Relaxed structures: Ni(001) on Y2O3(110) (bixbyite structure)

The metal film is strained to fit the substrate, and the learned potential PET-MAD placed it. DFT then relaxed the substrate's upper half and the film's two nearest planes, with the rest of the film rigid.

The substrate's slab alone (48 O and 32 Y atoms), relaxed in r2SCAN+rVV10:
80
Lattice="-3.0551 8.641 0 -9.1652 0 0 0 0 31.3976" pbc="T T F"
O -3.92 4.39 5.5
O -6.877 6.312 5.565
O -9.703 2.735 5.732
Y -7.374 8.434 5.7
O -5.504 1.663 5.784
Y -7.662 2.129 5.909
Y -4.6 6.423 5.876
Y -1.822 4.477 6.059
O -2.401 6.682 6.081
O -5.33 8.623 6.123
Y -4.784 3.307 7.224
O -8.303 0.817 7.447
Y -1.335 1.385 7.526
O -7.094 3.423 7.501
O -8.297 7.821 7.514
Y -7.466 5.655 7.609
O -2.595 3.245 7.749
O -9.658 5.267 7.75
O -5.146 5.54 7.792
Y -10.524 7.386 7.859
O -2.322 0.101 9.156
O -5.114 2.201 9.238
Y -7.428 2.013 9.287
O -2.597 6.333 9.424
Y -4.58 0.002 9.524
O -9.64 2.306 9.548
Y -1.542 4.313 9.504
O -7.107 6.431 9.734
Y -4.792 6.62 9.735
O -9.907 8.563 9.817
Y -1.72 1.218 11.097
O -7.105 3.055 11.22
O -9.642 5.394 11.198
O -2.582 3.374 11.29
Y -4.781 2.96 11.364
O -5.115 5.175 11.445
Y -10.891 7.281 11.364
O -3.914 0.801 11.519
O -3.914 7.835 11.528
Y -7.44 5.261 11.607
O -6.969 0.005 12.915
O -0.727 1.928 12.999
Y -10.495 4.181 12.992
Y -4.579 6.478 13.232
O -6.837 6.801 13.151
Y -7.639 2.16 13.259
O -2.325 6.163 13.315
Y -4.775 0.134 13.5
O -5.383 2.386 13.469
O -8.311 4.314 13.556
O -2.221 3.514 14.943
O -5.26 5.106 14.928
Y -10.882 7.713 14.859
O -4.059 7.788 15.019
Y -1.328 1.354 15.082
Y -7.455 5.687 15.098
O -3.526 0.939 15.195
O -8.153 1.282 15.294
Y -4.383 3.077 15.313
O -8.685 7.569 15.273
O -8.488 4.413 16.672
Y -4.425 6.326 16.72
O -11.26 6.484 16.679
O -5.619 2.007 16.926
Y -1.558 4.298 17.004
O -6.601 6.588 17.041
Y -7.604 8.6 17.081
O -1.011 2.081 17.196
Y -7.832 2.284 17.328
O -3.815 4.218 17.33
Y -7.971 5.505 18.52
O -4.061 7.398 18.615
O -8.79 7.585 18.555
O -3.488 1.202 18.741
Y -4.816 2.936 18.69
Y -10.899 7.243 18.701
O -8.295 0.809 18.864
Y -1.322 0.805 18.897
O -6.807 3.684 18.932
O -10.125 5.14 18.953

The strained film alone (48 Ni atoms), relaxed in r2SCAN+rVV10:
48
Lattice="-3.0551 8.641 0 -9.1652 0 0 0 0 31.3976" pbc="T T F"
Ni -4.796 0.622 21.39
Ni -1.232 1.342 21.39
Ni -6.833 2.062 21.39
Ni -3.269 2.782 21.39
Ni -8.87 3.502 21.39
Ni -5.306 4.222 21.39
Ni -10.907 4.942 21.39
Ni -7.342 5.662 21.39
Ni -3.778 6.382 21.39
Ni -9.379 7.102 21.39
Ni -5.815 7.822 21.39
Ni -11.416 8.543 21.39
Ni -6.579 0.261 22.939
Ni -3.014 0.981 22.938
Ni -8.615 1.701 22.939
Ni -5.051 2.421 22.938
Ni -1.487 3.142 22.939
Ni -7.088 3.862 22.939
Ni -3.524 4.582 22.939
Ni -9.124 5.302 22.939
Ni -5.56 6.022 22.939
Ni -11.161 6.742 22.939
Ni -7.597 7.462 22.939
Ni -4.033 8.182 22.939
Ni -4.799 0.618 24.599
Ni -1.235 1.338 24.599
Ni -6.836 2.058 24.599
Ni -3.272 2.778 24.599
Ni -8.873 3.498 24.599
Ni -5.308 4.218 24.599
Ni -10.909 4.938 24.599
Ni -7.345 5.658 24.599
Ni -3.781 6.379 24.599
Ni -9.382 7.099 24.599
Ni -5.818 7.819 24.599
Ni -11.418 8.539 24.599
Ni -6.581 0.258 26.332
Ni -3.017 0.978 26.332
Ni -8.618 1.698 26.332
Ni -5.054 2.418 26.332
Ni -1.49 3.138 26.332
Ni -7.091 3.858 26.332
Ni -3.526 4.578 26.332
Ni -9.127 5.299 26.332
Ni -5.563 6.019 26.332
Ni -11.164 6.739 26.332
Ni -7.6 7.459 26.332
Ni -4.035 8.179 26.332
